Relaxed crystal structures

CaRhF7 (P21), relaxed in r2SCAN:
{"group": "P2_1", "cell": {"a": 5.833, "b": 5.579, "c": 8.379, "beta": 105.45}, "sites": [["Ca", "2a", 0.1349, 0.25, 0.1866], ["Rh", "2a", 0.6747, 0.7643, 0.2793], ["F", "2a", 0.6279, 0.7799, 0.0552], ["F", "2a", 0.7151, 0.7564, 0.5056], ["F", "2a", 0.5056, 0.0541, 0.274], ["F", "2a", 0.3924, 0.5832, 0.2502], ["F", "2a", 0.956, 0.9447, 0.3132], ["F", "2a", 0.8506, 0.4784, 0.2911], ["F", "2a", 0.0732, 0.9501, 0.0191]]}

CaRhF7 (P-1), relaxed in r2SCAN:
{"group": "P-1", "cell": {"a": 7.131, "b": 4.584, "c": 7.928, "alpha": 88.26, "beta": 102.72, "gamma": 104.62}, "sites": [["Ca", "2i", 0.1332, 0.284, 0.1592], ["Rh", "2i", 0.7273, 0.6367, 0.3128], ["F", "2i", 0.6796, 0.7518, 0.0808], ["F", "2i", 0.783, 0.5112, 0.5443], ["F", "2i", 0.6182, -0.0895, 0.3881], ["F", "2i", 0.4719, 0.3636, 0.2694], ["F", "2i", 0.9808, 0.903, 0.3484], ["F", "2i", 0.8336, 0.3482, 0.2384], ["F", "2i", 0.1052, 0.7757, 0.0837]]}
